Relaxed crystal structures

UAsTe (P4/nmm), relaxed in PBE:
{"group": "P4/nmm", "origin": 2, "cell": {"a": 4.131, "c": 8.933}, "sites": [["U", "2c", 0.25, 0.25, 0.2458], ["As", "2a", 0.75, 0.25, 0], ["Te", "2c", 0.25, 0.25, 0.629]]}

UTeSe (P4/nmm), relaxed in PBE:
{"group": "P4/nmm", "origin": 2, "cell": {"a": 4.311, "c": 8.471}, "sites": [["U", "2c", 0.25, 0.25, 0.2907], ["Te", "2a", 0.75, 0.25, 0], ["Se", "2c", 0.25, 0.25, 0.636]]}

UMgSn (P4/nmm), relaxed in PBE:
{"group": "P4/nmm", "origin": 2, "cell": {"a": 4.309, "c": 8.239}, "sites": [["U", "2c", 0.25, 0.25, 0.3761], ["Mg", "2a", 0.75, 0.25, 0], ["Sn", "2c", 0.25, 0.25, 0.7563]]}

AuUTe (P4/nmm), relaxed in PBE:
{"group": "P4/nmm", "origin": 2, "cell": {"a": 4.319, "c": 8.43}, "sites": [["U", "2c", 0.25, 0.25, 0.2611], ["Au", "2a", 0.75, 0.25, 0], ["Te", "2c", 0.25, 0.25, 0.6425]]}
